Relaxed crystal structures

Ru2P2Se (Cmmm), relaxed in r2SCAN+rVV10:
{"group": "Cmmm", "cell": {"a": 5.917, "b": 8.62, "c": 2.981}, "sites": [["Ru", "4e", 0.25, 0.25, 0], ["P", "4j", 0, 0.3745, 0.5], ["Se", "2a", 0, 0, 0]]}

Ru2P2Se (C2/m), relaxed in r2SCAN+rVV10:
{"group": "C2/m", "cell": {"a": 12.343, "b": 3.296, "c": 7.722, "beta": 99.34}, "sites": [["Ru", "4i", 0.1459, 0, 0.8197], ["Ru", "4i", 0.3275, 0, 0.6491], ["Se", "4i", 0.004, 0.5, 0.8352], ["P", "4i", 0.286, 0.5, 0.8696], ["P", "4i", 0.4016, 0.5, 0.4797]]}

Ru2P2Se (Pbcn), relaxed in r2SCAN+rVV10:
{"group": "Pbcn", "cell": {"a": 8.588, "b": 5.902, "c": 6.213}, "sites": [["Ru", "8d", 0.0919, 0.2971, 0.0674], ["P", "8d", 0.1829, 0.3781, 0.4121], ["Se", "4c", 0, 0.9316, 0.25]]}

Ru2P2Se (Cmc21), relaxed in r2SCAN+rVV10:
{"group": "Cmc2_1", "cell": {"a": 3.533, "b": 16.777, "c": 5.264}, "sites": [["Ru", "4a", 0, 0.0094, 0.4896], ["Ru", "4a", 0.5, 0.1539, 0.5], ["P", "4a", 0.5, 0.0502, 0.7859], ["P", "4a", 0, 0.1218, 0.2241], ["Se", "4a", 0, 0.2078, 0.8275]]}

Ru2P2Se (Pnma), relaxed in r2SCAN+rVV10:
{"group": "Pnma", "cell": {"a": 15.704, "b": 3.264, "c": 5.978}, "sites": [["Ru", "4c", 0.0131, 0.25, 0.198], ["Ru", "4c", 0.162, 0.75, 0.7083], ["P", "4c", 0.0659, 0.25, 0.5678], ["P", "4c", 0.1074, 0.75, 0.0677], ["Se", "4c", 0.2265, 0.75, 0.3269]]}

Ru2P2Se (P21/c), relaxed in r2SCAN+rVV10:
{"group": "P2_1/c", "cell": {"a": 6.548, "b": 5.954, "c": 15.614, "beta": 90.04}, "sites": [["Ru", "4e", 0.1052, 0.202, 0.0158], ["Ru", "4e", 0.6531, 0.1892, 0.0116], ["Ru", "4e", 0.4063, 0.7059, 0.1623], ["Ru", "4e", 0.8462, 0.7066, 0.1663], ["P", "4e", 0.1198, 0.5709, 0.0771], ["P", "4e", 0.6288, 0.5743, 0.0551], ["P", "4e", 0.3829, 0.0693, 0.1026], ["P", "4e", 0.872, 0.0606, 0.1132], ["Se", "4e", 0.3831, 0.3271, 0.2214], ["Se", "4e", 0.8687, 0.3179, 0.2363]]}

Ru2P2Se (P21), relaxed in r2SCAN+rVV10:
{"group": "P2_1", "cell": {"a": 6.606, "b": 5.962, "c": 30.903, "beta": 90.14}, "sites": [["Ru", "2a", 0.1233, 0.6945, 0.0421], ["Ru", "2a", 0.6278, 0.6968, 0.0414], ["Ru", "2a", 0.8716, 0.2869, 0.0468], ["Ru", "2a", 0.3836, 0.2857, 0.047], ["Ru", "2a", 0.8587, 0.204, 0.1393], ["Ru", "2a", 0.3969, 0.1961, 0.1365], ["Ru", "2a", 0.6403, 0.7939, 0.1291], ["Ru", "2a", 0.102, 0.7992, 0.1282], ["Ru", "2a", 0.1597, 0.7075, 0.2156], ["Ru", "2a", 0.5939, 0.71, 0.2182], ["Ru", "2a", 0.3392, 0.1893, 0.3007], ["Ru", "2a", 0.9102, 0.2117, 0.2984], ["Ru", "2a", 0.6625, 0.6915, 0.3779], ["Ru", "2a", 0.087, 0.7136, 0.3805], ["Ru", "2a", 0.8371, 0.1908, 0.4609], ["Ru", "2a", 0.4128, 0.2137, 0.4586], ["P", "2a", 0.1254, 0.0631, 0.0115], ["P", "2a", 0.6264, 0.0607, 0.0098], ["P", "2a", 0.6315, 0.435, 0.0989], ["P", "2a", 0.1245, 0.4192, 0.1009], ["P", "2a", 0.3765, 0.9202, 0.078], ["P", "2a", 0.8731, 0.9302, 0.0773], ["P", "2a", 0.8711, 0.5695, 0.172], ["P", "2a", 0.3792, 0.5701, 0.1625], ["P", "2a", 0.1349, 0.0675, 0.1827], ["P", "2a", 0.6202, 0.0629, 0.1884], ["P", "2a", 0.3666, 0.8401, 0.2697], ["P", "2a", 0.1141, 0.0646, 0.3518], ["P", "2a", 0.8864, 0.5673, 0.3266], ["P", "2a", 0.8634, 0.8381, 0.4317], ["P", "2a", 0.6361, 0.3389, 0.4073], ["P", "2a", 0.6137, 0.0662, 0.5122], ["Se", "2a", 0.8833, 0.8212, 0.2659], ["Se", "2a", 0.1352, 0.3284, 0.2429], ["Se", "2a", 0.6176, 0.321, 0.2506], ["Se", "2a", 0.6331, 0.0847, 0.3476], ["Se", "2a", 0.3658, 0.586, 0.3301], ["Se", "2a", 0.3834, 0.8194, 0.4281], ["Se", "2a", 0.1166, 0.3194, 0.411], ["Se", "2a", 0.1334, 0.0848, 0.5086]]}

Ru2P2Se (P21/c), relaxed in r2SCAN+rVV10:
{"group": "P2_1/c", "cell": {"a": 6.678, "b": 5.949, "c": 15.417, "beta": 89.89}, "sites": [["Ru", "4e", 0.133, 0.1838, 0.0166], ["Ru", "4e", 0.619, 0.1994, 0.0113], ["Ru", "4e", 0.4103, 0.7068, 0.1675], ["Ru", "4e", 0.838, 0.7184, 0.1691], ["Se", "4e", 0.1253, 0.5746, 0.0786], ["P", "4e", 0.6231, 0.5587, 0.0665], ["P", "4e", 0.382, 0.0853, 0.1134], ["P", "4e", 0.8663, 0.0726, 0.1057], ["P", "4e", 0.3842, 0.3387, 0.2255], ["Se", "4e", 0.8704, 0.3306, 0.2349]]}

Ru2P2Se (P63/mmc), relaxed in r2SCAN+rVV10:
{"group": "P6_3/mmc", "cell": {"a": 3.7, "c": 13.218}, "sites": [["Ru", "4f", "1/3", "2/3", 0.1211], ["P", "4f", "1/3", "2/3", 0.5545], ["Se", "2b", 0, 0, 0.25]]}

Ru2P2Se (P-3m1), relaxed in r2SCAN+rVV10:
{"group": "P-3m1", "cell": {"a": 3.65, "c": 6.88}, "sites": [["Ru", "2d", "1/3", "2/3", 0.2327], ["P", "2d", "1/3", "2/3", 0.8965], ["Se", "1b", 0, 0, 0.5]]}

Ru2P2Se (Pmn21), relaxed in r2SCAN+rVV10:
{"group": "Pmn2_1", "cell": {"a": 3.258, "b": 31.181, "c": 6.007}, "sites": [["Ru", "2a", 0, 0.0417, 0.696], ["Ru", "2a", 0.5, 0.0464, 0.2875], ["Ru", "2a", 0.5, 0.1363, 0.1962], ["Ru", "2a", 0, 0.1287, 0.7889], ["Ru", "2a", 0, 0.2165, 0.71], ["Ru", "2a", 0.5, 0.2984, 0.1792], ["Ru", "2a", 0, 0.3794, 0.7114], ["Ru", "2a", 0.5, 0.4584, 0.185], ["P", "2a", 0, 0.0108, 0.0595], ["P", "2a", 0, 0.0983, 0.4275], ["P", "2a", 0.5, 0.0766, 0.9256], ["P", "2a", 0.5, 0.1638, 0.5632], ["P", "2a", 0, 0.1852, 0.0624], ["P", "2a", 0.5, 0.2663, 0.8326], ["P", "2a", 0, 0.3473, 0.0567], ["P", "2a", 0.5, 0.4283, 0.835], ["Se", "2a", 0, 0.244, 0.3215], ["Se", "2a", 0.5, 0.3241, 0.5734], ["Se", "2a", 0, 0.4051, 0.314], ["Se", "2a", 0, 0.5134, 0.0737]]}

Ru2P2Se (P21), relaxed in r2SCAN+rVV10:
{"group": "P2_1", "cell": {"a": 6.662, "b": 5.953, "c": 15.745, "beta": 102.01}, "sites": [["Ru", "2a", 0.046, 0, 0.4174], ["Ru", "2a", 0.0526, 0.4656, 0.8974], ["Ru", "2a", 0.1871, 0.5756, 0.0777], ["Ru", "2a", 0.2835, 0.9843, 0.7438], ["Ru", "2a", 0.292, 0.4969, 0.261], ["Ru", "2a", 0.3548, 0.0846, 0.9206], ["Ru", "2a", 0.3754, 0.4773, 0.5778], ["Ru", "2a", 0.4116, 0.9836, 0.0993], ["P", "2a", 0.1007, 0.353, 0.4753], ["P", "2a", 0.1343, 0.2095, 0.0135], ["P", "2a", 0.2276, 0.6152, 0.6876], ["P", "2a", 0.2366, 0.8488, 0.2008], ["P", "2a", 0.282, 0.3682, 0.8036], ["P", "2a", 0.3666, 0.7072, 0.9758], ["P", "2a", 0.4316, 0.1275, 0.6375], ["P", "2a", 0.449, 0.3358, 0.1563], ["Se", "2a", 0.0387, 0.8559, 0.8349], ["Se", "2a", 0.0449, 0.6081, 0.3554], ["Se", "2a", 0.2957, 0.1058, 0.3246], ["Se", "2a", 0.3752, 0.872, 0.5176]]}
